Relaxed surfaces of BeTe (P63mc)

Miller indices refer to the conventional cell with roughly a = 4.0 Å, c = 6.5 Å. A slab's termination, or an adsorbate's site, needn't be the most stable one. Unless it was free, the lattice is the bulk crystal's, which may come from another functional.

A (10-15) slab (18 Be and 18 Te atoms), relaxed in r2SCAN+rVV10 with the first 12 atoms held:
36
Lattice="3.9714 0 0 1.9857 18.4052 0 0 0 24.4337" pbc="T T F"
Te 3.971 8.665 10.807
Be 3.971 1.365 10.97
Te 1.986 17.332 11.012
Be 1.986 10.032 11.175
Te 1.986 5.451 12.033
Te 3.971 14.118 12.237
Be 3.971 16.556 12.196
Be 3.971 6.818 12.401
Te 3.971 2.238 13.259
Be 1.986 13.343 13.422
Te 1.986 10.905 13.463
Be 1.986 3.605 13.626
Te 1.986 18.264 6.962
Te 1.986 8.381 7.083
Be 1.986 0.754 7.844
Be 1.986 10.382 8.026
Te 3.971 15.081 8.195
Te 3.971 5.299 8.413
Be 3.971 7.708 8.44
Be 1.986 16.418 8.635
Be 1.986 4.547 9.473
Te 1.986 11.962 9.651
Te 1.986 2.132 9.812
Be 3.971 13.421 9.838
Te 3.971 17.532 14.461
Be 1.986 6.345 14.591
Te 3.971 7.676 14.735
Be 3.971 10.15 14.682
Be 3.971 0.49 15.047
Be 3.971 15.495 15.514
Te 1.986 14.254 15.81
Te 1.986 4.422 16.008
Be 3.971 3.128 16.42
Be 1.986 12.047 16.698
Te 3.971 10.846 17.06
Te 3.971 1.072 17.322

A (10-12) slab (28 Be and 28 Te atoms), relaxed in r2SCAN+rVV10 with the first 26 atoms held:
56
Lattice="7.9428 0 0 0 9.505 0 0 0 30.875" pbc="T T F"
Be 0 5.132 11.877
Be 3.971 5.132 11.877
Te 0 2.899 12.858
Te 3.971 2.899 12.858
Be 1.986 8.225 13.46
Be 5.957 8.225 13.46
Te 0 6.822 13.65
Te 3.971 6.822 13.65
Be 1.986 2.643 14.251
Be 5.957 2.643 14.251
Te 1.986 0.41 15.232
Te 5.957 0.41 15.232
Be 0 5.736 15.833
Be 3.971 5.736 15.833
Te 1.986 4.333 16.023
Te 5.957 4.333 16.023
Be 0 0.154 16.624
Be 3.971 0.154 16.624
Te 0 7.426 17.606
Te 3.971 7.426 17.606
Be 1.986 3.247 18.207
Be 5.957 3.247 18.207
Te 0 1.844 18.397
Te 3.971 1.844 18.397
Be 1.986 7.17 18.998
Be 5.957 7.17 18.998
Te 3.972 7.443 7.551
Te 0 7.654 7.753
Te 3.971 2.069 8.679
Be 2.073 6.95 8.721
Be 5.87 6.949 8.721
Te 0 2.115 8.822
Be 2.055 3.249 9.315
Be 5.888 3.248 9.315
Be 0 9.175 9.532
Te 1.986 5.294 10.491
Te 5.957 5.294 10.491
Be 3.971 1.201 10.962
Be 0 1.227 11.201
Te 1.972 9.245 11.213
Te 5.971 9.245 11.213
Te 1.986 4.927 20.007
Te 5.957 4.94 19.983
Be 3.992 0.803 20.608
Be 7.922 0.802 20.608
Te 5.957 8.873 20.744
Te 1.986 8.903 20.76
Be 3.994 4.679 21.438
Be 7.92 4.679 21.438
Be 1.986 2.413 22.481
Te 4.189 2.412 22.46
Te 7.725 2.412 22.459
Be 1.986 7.291 22.507
Be 5.957 7.285 22.509
Te 0.002 6.294 23.313
Te 3.969 6.295 23.313

A (10-14) slab (14 Be and 14 Te atoms), relaxed in r2SCAN+rVV10 with the first 12 atoms held:
28
Lattice="3.9714 0 0 0 15.2411 0 0 0 24.1284" pbc="T T F"
Be 0 8.374 10.091
Te 0 5.947 10.328
Te 1.986 12.533 10.821
Be 0 13.925 11.077
Be 1.986 5.27 11.571
Te 1.986 2.843 11.808
Te 0 9.429 12.301
Be 1.986 10.821 12.558
Be 0 2.165 13.051
Te 0 14.979 13.288
Te 1.986 6.324 13.782
Be 0 7.716 14.038
Te 0 11.947 7.051
Te 1.986 3.347 7.761
Be 1.986 10.855 7.867
Be 0 4.388 8.538
Te 1.986 8.733 8.762
Be 0 13.053 9.079
Te 0 0.287 9.24
Be 1.986 1.673 9.557
Be 1.986 14.283 14.572
Te 1.986 11.846 14.789
Be 1.986 4.386 15.009
Te 0 3.194 15.4
Be 0 10.654 15.487
Te 0 8.546 16.286
Be 0 1.062 16.463
Te 1.986 15.143 16.91

A (10-13) slab (14 Be and 14 Te atoms), relaxed in r2SCAN+rVV10 with the first 12 atoms held:
28
Lattice="3.9714 0 0 1.9857 12.2266 0 0 0 25.8606" pbc="T T F"
Be 1.986 6.247 10.82
Te 3.971 10.463 11.042
Be 1.986 11.876 11.128
Te 1.986 3.866 11.35
Be 3.971 3.344 12.666
Te 1.986 7.561 12.887
Be 3.971 8.974 12.973
Te 3.971 0.964 13.195
Be 1.986 0.442 14.511
Te 3.971 4.658 14.733
Be 1.986 6.071 14.818
Te 3.971 10.288 15.04
Te 1.987 4.005 7.149
Te 1.986 9.432 7.418
Be 3.973 5.086 7.872
Be 1.985 11.6 7.926
Be 3.972 9.186 8.882
Te 3.972 1.228 9.218
Be 1.986 2.682 9.203
Te 3.971 6.776 9.528
Be 1.986 9.815 16.422
Te 1.986 1.798 16.541
Be 3.971 3.229 16.778
Te 1.986 7.386 16.907
Be 3.972 6.338 17.776
Be 3.971 12.145 17.976
Te 1.986 10.995 18.569
Te 3.971 4.347 18.878

A (11-24) slab (18 Be and 18 Te atoms), relaxed in r2SCAN+rVV10 with the first 14 atoms held:
36
Lattice="6.8786 0 0 0 10.3013 0 0 0 25.6401" pbc="T T F"
Be 1.146 0.558 10.923
Be 5.732 5.708 10.923
Te 4.586 3.648 11.547
Te 2.293 8.799 11.547
Be 2.293 4.177 12.188
Be 4.586 9.328 12.188
Te 1.146 2.117 12.812
Te 5.732 7.268 12.812
Be 5.732 2.646 13.452
Be 1.146 7.797 13.452
Te 4.586 0.586 14.076
Te 2.293 5.737 14.076
Be 2.293 1.115 14.717
Be 4.586 6.266 14.717
Te 6.102 2.386 7.539
Te 1.045 8.412 7.539
Be 0.77 0.457 7.865
Be 0.925 3.374 8.824
Be 5.942 8.401 8.783
Te 4.519 6.568 8.903
Te 2.464 1.613 9.071
Be 2.311 7.376 9.514
Be 4.808 2.046 9.614
Te 1.132 5.245 10.254
Te 5.75 10.251 10.348
Te 5.772 4.194 15.344
Te 1.147 9.351 15.477
Be 5.546 9.79 16.047
Be 1.162 4.898 16.12
Te 2.307 2.707 16.625
Te 4.692 7.674 16.686
Be 4.695 2.677 16.798
Be 2.384 7.68 16.945
Be 0.797 0.967 16.99
Te 5.638 0.95 18.063
Te 1.196 6.141 18.095
